Relaxed structures: Pm-3m TlBr(110) on Pm-3m BaSnO3(110)

1 cell of TlBr(110) on 1 of BaSnO3(110), with [001] along [001]; the film is strained by +4.3% and +4.3% in the plane and −3.5% along its normal. The learned potential PET-MAD placed the film on the substrate, for up to three pairs of terminations. DFT then relaxed up to 6 Å on each side of the interface, with the rest of the substrate held and the rest of the film rigid, and the same atoms of each slab alone.

The interface (7 Ba, 7 Br, 21 O, 7 Sn and 7 Tl atoms), relaxed in r2SCAN+rVV10:
49
Lattice="4.1233 0 0 0 5.8312 0 0 0 51.2" pbc="T T F"
O 2.063 4.471 6.564
Ba 0.001 5.684 7.572
O 0.001 2.621 7.716
Sn 2.063 2.974 7.813
O 2.062 1.304 9.011
O 2.058 4.23 9.384
O 4.123 0.017 10.643
Sn 2.061 5.826 10.647
Ba 4.121 2.889 10.694
O 2.062 1.458 12.116
O 2.062 4.373 12.116
Ba 0 0 13.574
O 0 2.916 13.574
Sn 2.062 2.916 13.574
O 2.062 1.458 15.032
O 2.062 4.373 15.032
O 0 0 16.489
Sn 2.062 0 16.489
Ba 0 2.916 16.489
O 2.062 1.458 17.947
O 2.062 4.373 17.947
Ba 0 0 19.405
O 0 2.916 19.405
Sn 2.062 2.916 19.405
O 2.062 1.458 20.863
O 2.062 4.373 20.863
O 0 0.023 22.329
Ba 0.002 2.906 22.312
Sn 2.062 5.827 22.324
O 2.065 4.287 23.651
O 2.061 1.351 23.912
O 0.002 2.762 25.182
Sn 2.066 2.949 25.201
Ba 4.114 5.784 25.284
O 2.054 4.426 26.478
Br 2.075 1.351 27.737
Tl 0.21 3.908 28.219
Tl 3.928 1.165 30.829
Br 2.101 4.286 30.941
Br 2.084 1.279 33.498
Tl 0.022 4.194 33.498
Tl 0.022 1.279 36.194
Br 2.084 4.194 36.194
Br 2.084 1.279 38.89
Tl 0.022 4.194 38.89
Tl 0.003 1.222 41.77
Br 2.081 4.247 41.786
Tl 0.035 4.016 44.439
Br 2.077 1.464 44.474

The strained slab of Pm-3m TlBr(110) alone (7 Br and 7 Tl atoms), relaxed in r2SCAN+rVV10:
14
Lattice="4.1233 0 0 0 5.8312 0 0 0 30.24" pbc="T T F"
Br 2.089 1.362 7.073
Tl 0.045 3.857 7.11
Tl 4.118 1.083 9.681
Br 2.102 4.152 9.689
Br 2.099 1.175 12.423
Tl 0.037 4.09 12.423
Tl 0.037 1.175 15.119
Br 2.099 4.09 15.119
Br 2.099 1.175 17.816
Tl 0.037 4.09 17.816
Tl 0.018 1.117 20.695
Br 2.096 4.143 20.711
Br 2.092 1.36 23.399
Tl 0.05 3.912 23.364
